Relaxed structures: amorphous Hf51Al27Zr17Si5 oxide

A learned potential made each cell by melting and quenching, and DFT then relaxed it at 0 K.

A cell of the glass, with its volume free (Al10Hf18O67Si2Zr6), relaxed in r2SCAN+rVV10:
103
Lattice="10.7878 0 0 0 10.7878 0 0 0 10.7878" pbc="T T T"
Hf 0.582 6.09 0.213
Hf 5.698 7.318 0.156
O 9.763 10.131 0.241
Hf 3.64 4.245 0.422
Al 8.135 4.868 0.365
Al 3.047 8.844 0.359
O 7.689 1.596 0.685
O 5.601 3.794 0.74
O 9.877 4.796 0.676
O 10.488 1.923 0.883
O 2.928 2.18 0.864
O 7.307 8.543 0.887
O 1.76 4.706 1.143
O 2.262 10.059 1.344
Zr 0.195 8.946 1.361
O 4.069 8.202 1.679
Hf 1.41 1.212 1.842
O 5.436 0.014 1.94
O 7.855 4.157 2.023
O 0.636 7.044 2.058
O 5.927 6.518 2.159
Hf 9.802 3.298 2.279
O 3.902 4.842 2.464
Zr 6.92 1.18 2.607
Hf 7.38 8.062 2.784
O 0.237 10.525 2.765
O 9.512 8.492 2.87
Zr 3.99 10.043 2.944
O 0.885 2.707 3.008
Hf 6.047 4.468 3.024
O 9.025 1.611 3.117
O 5.662 2.583 3.203
Hf 1.921 4.495 3.236
O 7.581 10.053 3.295
O 2.778 0.873 3.405
O 10.618 4.858 3.423
Hf 4.106 6.921 3.424
O 8.208 6.438 3.692
Hf 10.33 6.821 3.849
O 5.717 8.412 3.965
O 2.162 6.25 4.098
Hf 9.473 10.576 4.064
O 3.148 8.591 4.204
O 5.047 5.628 4.635
O 7.288 1.037 4.778
O 2.693 3.401 4.828
O 7.288 4.107 4.842
O 4.754 10.744 4.763
O 0.29 8.318 5.123
Hf 3.34 1.276 5.286
Al 7.899 5.698 5.301
Hf 6.535 9.911 5.323
O 8.458 9.082 5.503
O 10.061 0.452 5.823
O 9.502 6.243 5.783
Hf 2.155 8.399 5.912
O 4.953 2.342 5.955
Hf 6.943 2.492 6.074
O 2.241 10.556 6.155
Si 2.594 3.83 6.394
Al 4.888 5.892 6.463
O 6.7 6.253 6.451
O 3.386 6.917 6.549
O 1.26 4.66 6.668
Hf 9.709 8.062 6.791
O 5.93 8.908 6.987
O 7.091 0.39 7.05
O 2.621 2.354 7.1
O 8.695 2.723 7.087
O 3.975 4.423 7.052
O 0.669 7.097 7.45
Zr 9.124 0.571 7.565
Al 4.431 2.575 7.715
O 4.303 0.581 7.759
Al 6.63 7.432 7.826
Si 0.68 5.534 7.898
O 2.555 8.884 7.905
Al 2.669 10.636 7.923
O 6.181 2.698 8.129
O 8.397 7.449 8.161
O 9.858 9.546 8.202
O 5.134 6.557 8.278
O 10.175 4.847 8.539
Al 9.252 3.374 8.623
Zr 5.947 10.343 8.635
Zr 3.244 7.152 8.739
O 9.814 1.745 9.136
O 1.743 5.595 9.18
O 6.58 8.491 9.356
O 7.857 10.78 9.423
O 2.282 0.388 9.523
O 4.015 2.983 9.485
O 8.022 3.666 9.843
O 4.233 8.681 9.88
Hf 8.582 8.75 9.885
O 5.218 0.793 10.185
Al 3.514 1.383 10.19
Hf 6.329 2.547 10.165
O 7.184 6.138 10.518
O 4.02 6.082 10.556
O 1.708 7.884 10.626
Al 9.231 1.014 10.691
O 9.921 7.55 10.774

A cell of the glass, with its volume free (Al10Hf18O65SiZr6), relaxed in r2SCAN+rVV10:
100
Lattice="10.4483 0 0 0 10.4483 0 0 0 10.4483" pbc="T T T"
O 6.491 4.123 0.081
O 3.351 5.884 0.083
O 3.452 8.817 0.088
O 3.622 3.516 0.449
O 5.535 6.986 0.443
O 0.429 7.54 0.402
O 8.406 1.798 0.891
Zr 6.458 2.448 1.219
Hf 4.92 5.252 1.289
O 6.366 9.855 1.312
Hf 7.07 7.722 1.488
O 1.46 10.208 1.536
Hf 10.301 1.045 1.628
O 4.331 1.221 1.586
O 9.417 4.278 1.691
Al 2.997 2.539 1.762
Al 0.178 6.957 2.04
O 1.256 2.462 2.153
O 6.847 5.822 2.174
O 8.937 7.433 2.392
O 5.698 3.753 2.581
O 1.14 5.583 2.551
O 9.269 10.242 2.751
O 4.001 6.094 2.92
O 3.58 8.978 3.024
Al 1.935 9.465 3.025
O 5.898 8.02 3.107
O 3.271 3.626 3.172
O 0.787 8.162 3.187
Hf 5.347 10.093 3.206
O 6.354 1.528 3.348
Hf 0.066 3.857 3.305
O 9.393 2.209 3.549
Al 2.537 5.408 3.702
Zr 7.22 5.416 4.044
Al 4.287 7.528 3.993
Hf 9.465 8.745 4.066
O 7.271 9.649 4.174
O 1.443 0.151 4.262
Hf 4.807 2.931 4.254
O 3.875 1.088 4.447
O 9.17 4.966 4.455
Hf 8.001 1.129 4.552
O 1.407 4.481 4.773
O 8.201 7.241 4.927
O 2.804 6.884 4.985
O 4.978 8.971 5.035
O 6.263 4.034 5.124
O 5.729 6.548 5.127
Al 6.647 8.194 5.102
Si 2.513 0.72 5.324
O 9.26 10.286 5.475
O 3.853 4.066 5.742
O 0.114 8.161 5.835
O 6.047 0.795 6.089
O 7.971 2.285 6.199
Hf 9.458 6.007 6.231
O 2.024 1.941 6.286
O 2.88 9.9 6.324
Hf 2.021 4.262 6.698
Zr 5.261 5.249 6.736
Hf 2.051 7.91 6.676
O 6.83 8.581 6.842
O 10.324 4.065 6.883
O 7.808 5.303 6.988
Hf 4.97 9.657 6.978
Al 9.23 2.805 7.229
O 0.944 6.143 7.161
O 4.031 7.795 7.258
Zr 9.535 9.711 7.318
O 10.086 1.316 7.528
Zr 6.503 1.801 7.787
O 5.899 3.731 7.916
O 3.471 5.344 8.005
O 9.09 7.62 7.953
O 0.944 9.711 8.128
O 4.62 0.841 8.191
O 7.89 0.106 8.321
Hf 1.436 1.456 8.382
O 2.306 3.219 8.433
O 6.138 6.334 8.503
Al 7.16 7.86 8.454
O 8.279 3.104 8.719
Al 7.236 4.745 8.806
O 1.945 7.614 8.816
O 5.527 9.02 8.987
Hf 0.101 6.526 9.15
Zr 4.145 7.268 9.298
O 8.815 5.47 9.527
Al 2.727 4.469 9.644
O 2.569 0.558 9.756
O 0.895 4.831 9.846
O 6.267 1.301 9.959
O 0.379 2.144 10.046
Hf 4.508 0.091 10.145
O 7.812 8.332 10.094
Hf 1.465 9.247 10.139
Hf 9.61 3.7 10.302
Hf 7.914 10.368 10.301
O 9.906 10.17 10.408

A cell of the glass, with its volume free (Al8Hf18O64Si2Zr6), relaxed in r2SCAN+rVV10:
98
Lattice="10.5268 0 0 0 10.5268 0 0 0 10.5268" pbc="T T T"
Al 6.842 7.843 0.037
O 3.768 9.525 0.045
Zr 1.088 6.046 0.279
O 5.024 7.168 0.285
Si 3.61 7.967 0.433
O 2.911 4.963 0.545
O 9.558 5.643 0.692
O 3.211 1.345 0.831
Hf 9.631 9.699 0.782
O 1.104 9.954 0.763
Al 9.506 2.212 0.883
O 6.466 9.386 0.875
Hf 5.044 0.393 1.008
O 8.179 3.321 1.077
O 5.906 4.59 1.2
Al 6.517 2.924 1.281
O 0.466 3.056 1.353
O 0.232 7.757 1.39
O 7.242 6.948 1.56
O 2.946 7.865 1.892
O 9.245 0.938 2.178
O 5.912 1.777 2.447
Hf 9.277 6.762 2.409
O 1.352 5.464 2.54
O 8.803 8.939 2.461
Hf 1.399 8.768 2.791
O 5.084 9.981 2.829
Hf 5.985 5.831 2.901
Hf 6.835 8.754 2.922
Al 0.381 3.836 2.989
O 4.149 5.179 2.999
O 2.18 3.379 3.432
Si 2.66 4.953 3.407
O 9.541 4.952 3.417
O 1.461 0.147 3.469
O 5.262 7.616 3.685
O 6.904 4.422 3.893
O 7.719 6.916 3.879
O 0.022 7.591 3.928
Hf 9.136 1.233 4.122
Hf 5.564 0.836 4.251
O 0.037 2.531 4.257
Hf 2.365 1.573 4.46
O 2.417 8.162 4.507
O 4.335 2.397 4.622
Al 4.11 8.552 4.633
O 7.02 9.847 4.634
O 7.345 1.872 4.855
O 3.821 10.356 4.864
O 2.514 5.497 4.951
Zr 8.498 5.46 5.199
Hf 6.1 3.564 5.517
Hf 1.061 6.951 5.534
O 9.553 10.452 5.533
O 5.363 5.583 5.793
O 10.382 5.364 6.039
O 2.091 0.872 6.329
O 7.781 4.064 6.409
O 4.534 8.409 6.41
O 5.574 0.724 6.511
O 7.97 6.952 6.568
Zr 7.531 10.389 6.695
Hf 3.432 4.999 6.797
O 0.293 8.318 6.917
O 4.781 3.4 7.036
O 1.926 3.775 7.015
Zr 3.782 10.31 7.043
Hf 0.391 10.516 7.083
O 2.264 6.682 7.217
Zr 5.992 7.031 7.215
O 10.182 1.924 7.326
Hf 0.07 3.981 7.714
O 6.847 8.888 7.748
O 7.426 1.484 7.986
O 9.213 10.126 8.08
O 4.561 5.974 8.275
Hf 8.999 7.599 8.326
O 2.063 9.613 8.335
O 9.278 5.543 8.401
Al 1.643 7.859 8.373
Zr 5.532 2.219 8.532
Al 9.041 1.506 8.672
O 4.199 0.687 8.755
O 7.094 6.679 9.182
O 9.283 3.18 9.292
O 6.409 4.044 9.264
O 0.247 7.362 9.292
O 1.445 1.503 9.404
O 1.047 4.484 9.443
O 3.922 3.322 9.482
Hf 8.206 4.753 9.908
O 2.594 7.331 9.864
Al 2.336 0.128 10.131
Hf 4.725 5.069 10.091
O 8.531 8.465 10.137
O 9.272 0.875 10.283
O 6.075 1.769 10.513
Hf 2.191 2.973 10.494

A cell of the glass, with its volume free (Al10Hf18O67Si2Zr6), relaxed in r2SCAN+rVV10:
103
Lattice="10.7927 0 0 0 10.7927 0 0 0 10.7927" pbc="T T T"
Zr 8.88 6.609 0.11
O 9.263 10.162 0.145
O 0.026 7.632 0.156
O 4.098 10.34 0.293
Hf 3.593 6.094 0.629
O 1.364 9.95 0.676
O 6.599 3.087 0.875
O 2.43 1.824 1.165
O 9.669 5.015 1.183
Hf 7.699 9.931 1.221
Al 4.876 2.735 1.292
Zr 8.565 3.125 1.408
O 1.682 6.005 1.526
O 8.245 7.836 1.539
O 4.307 4.355 1.649
O 5.383 6.527 1.556
Hf 1.336 8.028 1.604
Al 1.614 0.484 1.839
O 8.541 1.184 1.971
O 3.296 7.834 1.988
Al 4.406 10.755 1.997
O 5.76 9.695 2.334
O 4.908 1.529 2.6
Zr 0.185 5.285 2.796
O 2.86 10.424 2.815
O 7.504 3.908 2.996
Hf 5.81 5.042 2.977
O 0.023 7.53 3.012
Hf 5.001 7.961 3.01
O 10.079 3.288 3.131
O 8.75 9.711 3.238
O 0.475 0.683 3.261
Al 9.409 0.543 3.374
O 6.786 6.849 3.541
O 1.727 4.111 3.585
Hf 8.726 7.624 3.576
O 9.334 5.692 3.988
O 4.774 3.656 4.105
O 4.466 6.208 4.185
O 2.851 1.744 4.543
Al 4.721 1.865 4.454
Hf 0.729 2.658 4.55
Hf 8.507 3.767 4.748
O 9.082 1.497 4.819
Hf 2.073 10.532 4.754
O 5.473 8.591 4.892
O 2.777 8.671 4.862
Hf 3.21 4.796 4.953
O 5.825 0.492 5.187
O 6.792 4.937 5.34
O 1.637 6.114 5.282
O 8.104 7.729 5.475
O 10.306 3.922 5.701
Zr 6.101 6.821 5.757
O 0.597 9.606 5.88
O 1.006 1.259 6.053
O 7.346 2.771 6.097
O 4.684 2.453 6.247
O 1.926 3.678 6.19
O 3.328 0.021 6.33
Zr 7.519 0.728 6.332
Hf 1.581 7.902 6.28
Al 5.884 3.765 6.531
Hf 4.913 9.591 6.553
O 4.466 5.013 6.665
Hf 2.878 1.931 6.881
O 10.506 7.064 6.921
Hf 0.478 5.199 6.973
O 9.122 10.213 7.043
O 4.644 7.648 7.094
O 6.818 9.496 7.104
Hf 8.466 8.264 7.35
Hf 0.068 0.189 7.49
O 7.094 6.697 7.632
O 2.55 8.77 7.846
O 2.303 6.111 7.851
O 6.779 1.215 8.102
O 9.959 1.841 8.09
O 3.244 3.196 8.334
O 6.202 4.025 8.32
Al 3.554 4.883 8.385
O 10.283 4.455 8.538
Al 3.53 7.399 8.495
O 2.151 0.949 8.731
O 4.633 9.984 8.774
Al 6.379 5.715 8.895
O 0.514 9.711 8.962
Si 10.001 2.994 9.223
O 4.649 6.09 9.259
O 9.009 7.951 9.271
Zr 6.5 2.392 9.625
Hf 2.551 9.868 9.622
O 8.576 2.916 10.056
Al 10.194 9.03 10.084
Hf 2.405 2.691 10.158
O 2.766 4.681 10.162
O 2.981 7.835 10.18
Si 5.503 10.07 10.168
O 0.381 2.725 10.302
O 7.371 5.61 10.279
O 4.532 2.345 10.4
O 6.458 8.858 10.584
O 6.485 0.495 10.724

A cell of the glass, with its volume free (Al10Hf18O67Si2Zr6), relaxed in r2SCAN+rVV10:
103
Lattice="10.8461 0 0 0 10.8461 0 0 0 10.8461" pbc="T T T"
O 2.782 0.058 0.196
O 8.383 6.047 0.186
Al 6.449 2.564 0.33
O 4.743 1.855 0.418
Al 7.804 7.67 0.367
O 9.858 8.032 0.353
O 7.96 3.555 0.616
O 5.404 4.353 0.717
O 10.75 4.719 0.72
O 9.605 10.459 0.765
Hf 0.778 0.605 0.85
O 6.239 6.871 0.924
Al 7.062 5.155 1.032
O 3.494 7.863 1.119
O 5.6 10.222 1.052
Zr 7.524 10.828 1.387
O 10.243 1.984 1.617
O 1.075 9.384 1.569
O 7.795 8.73 1.793
Zr 3.579 5.528 1.876
Zr 4.028 0.632 1.997
Zr 5.456 8.424 1.991
O 6.864 1.781 2.121
O 2.105 1.355 2.267
Hf 9.885 8.828 2.277
O 2.112 4.117 2.379
Hf 0.363 5.244 2.622
O 10.15 6.888 2.639
O 7.08 4.75 2.749
O 1.953 6.536 2.786
O 3.74 9.642 2.983
Al 9.735 1.356 3.158
Hf 2.103 8.481 3.18
Al 7.287 3.051 3.308
O 9.04 10.563 3.282
O 4.822 7.028 3.427
O 4.4 1.65 3.584
O 4.26 4.571 3.572
O 6.185 9.395 3.668
Zr 3.008 2.986 3.926
O 8.77 2.467 4.033
O 0.297 9.043 3.986
O 10.297 4.507 4.255
O 0.117 1.107 4.385
Zr 6.095 5.526 4.525
O 6.331 3.397 4.686
O 8.042 6.029 4.814
Hf 4.91 8.666 4.917
O 2.778 8.423 5.064
O 1.534 3.184 5.353
Si 9.373 5.373 5.355
Hf 10.145 10.226 5.362
Hf 10.364 2.669 5.609
O 5.962 7.281 5.844
O 3.926 2.769 6.046
O 10.459 6.272 6.075
Al 5.621 3.117 6.222
O 8.987 4.108 6.38
O 9.324 8.694 6.419
O 9.536 0.926 6.545
O 4.424 9.813 6.532
O 5.726 4.867 6.559
O 0.845 10.126 6.731
Hf 2.591 8.943 7.014
Al 10.559 7.585 7.139
O 6.842 2.391 7.244
Hf 2.364 2.992 7.32
O 3.727 7.12 7.257
O 0.371 2.538 7.447
O 7.031 10.012 7.387
Al 5.504 6.482 7.493
O 1.34 7.589 7.73
O 1.866 4.761 7.998
O 7.442 6.172 7.964
Hf 7.836 8.212 7.958
Al 5.311 9.652 8.049
Hf 7.821 4.154 8.132
Hf 0.175 0.695 8.233
O 2.336 1.079 8.187
Hf 7.528 0.867 8.436
O 5.85 8.039 8.427
O 9.748 7.628 8.717
O 5.435 0.391 8.835
Hf 2.741 6.225 8.79
O 9.291 10.613 8.795
O 8.805 2.445 8.914
O 4.76 5.602 8.918
O 3.425 9.29 8.974
O 3.795 3.094 9.092
O 9.596 4.705 9.196
O 6.252 3.596 9.519
Hf 3.801 1.114 9.6
O 0.64 9.946 9.837
O 7.863 8.876 9.931
Si 4.7 4.315 9.951
O 0.395 1.754 10.093
Al 9.706 9.427 10.052
O 1.419 7.044 10.234
Hf 10.294 6.261 10.251
O 7.346 1.061 10.529
Hf 9.735 3.131 10.62
Hf 2.274 8.865 10.617
O 3.285 5.08 10.689

A cell of the glass, with its volume free (Al10Hf18O67Si2Zr6), relaxed in r2SCAN+rVV10:
103
Lattice="10.757 0 0 0 10.757 0 0 0 10.757" pbc="T T T"
O 0.146 9.352 0.185
O 7.318 9.392 0.177
O 5.013 1.122 0.429
Al 5.994 5.492 0.433
O 5.625 7.316 0.446
Hf 9.244 2.342 0.556
Hf 9.506 5.563 0.552
O 4.671 4.253 0.802
O 9.311 7.523 1.174
Al 3.896 7.796 1.153
O 0.777 6.121 1.343
Zr 2.351 4.74 1.486
O 8.159 0.936 1.572
O 2.588 2.508 1.627
Hf 6.369 10.608 1.64
O 8.791 4.007 1.706
Hf 4.642 2.54 1.853
Hf 0.447 8.155 1.904
O 4.816 9.234 1.874
O 3.661 6.268 2.104
O 2.441 8.541 2.131
O 10.578 1.592 2.164
O 6.403 5.527 2.295
O 6.442 2.962 2.674
O 1.004 4.052 2.991
Al 7.589 4.351 3.014
O 5.231 0.868 3.137
Al 4.837 5.383 3.094
Hf 1.426 2.037 3.245
O 7.55 9.946 3.152
Hf 9.266 0.511 3.303
O 10.284 9.465 3.263
O 3.81 3.895 3.377
O 2.397 0.274 3.696
Zr 3.664 9.347 3.688
O 8.892 5.333 3.835
O 0.305 7.174 3.764
Hf 0.11 5.279 4.246
O 5.429 8.357 4.322
O 8.258 1.741 4.444
Hf 6.329 2.033 4.565
O 0.056 1.178 4.746
O 6.982 4.048 4.819
O 4.766 5.664 4.794
O 3.095 7.9 5.029
Zr 7.119 9.211 4.961
Hf 10.133 8.431 5.085
O 8.271 7.467 5.165
O 1.924 2.587 5.343
O 1.71 5.392 5.462
Zr 3.36 4.33 5.613
O 6.307 0.245 5.659
Hf 1.924 0.339 5.75
Hf 8.007 5.443 5.794
O 1.05 9.284 5.777
O 8.957 9.982 5.816
O 4.723 2.555 5.872
O 9.973 4.353 5.933
O 3.761 10.451 5.92
Hf 4.948 7.244 6.074
Hf 10.626 2.449 6.463
O 10.633 6.984 6.494
Hf 1.958 7.594 6.75
O 6.338 8.639 6.775
O 6.418 6.059 6.902
O 3.605 6.004 6.983
Zr 5.297 10.212 7.338
O 0.89 0.884 7.396
O 8.995 1.716 7.382
Al 8.75 10.673 7.43
Si 4.846 2.647 7.51
O 3.883 8.385 7.528
O 6.368 3.041 7.783
O 3.669 3.714 7.803
O 8.512 5.215 7.815
Hf 10.539 5.502 7.948
O 0.575 3.584 8.019
O 7.147 0.221 8.164
O 4.526 1.238 8.331
O 1.613 6.233 8.317
O 1.638 8.927 8.342
Al 7.539 1.958 8.453
O 9.695 9.842 8.647
Al 7.054 5.868 8.67
Hf 3.405 5.47 9.001
O 7.356 7.657 9.153
Al 3.254 8.713 9.199
O 5.396 5.549 9.352
O 5.133 9.271 9.425
Zr 0.927 10.664 9.371
O 9.927 6.694 9.528
O 2.238 1.728 9.637
Al 1.015 3.002 9.678
Al 3.745 0.942 9.96
O 10.594 1.539 10.029
O 7.802 2.402 10.055
Si 6.279 8.383 10.145
Hf 9.2 8.496 10.108
O 2.882 10.177 10.117
O 2.256 4.337 10.253
O 3.239 7.291 10.267
O 7.627 5.422 10.449
O 10.46 4.009 10.47
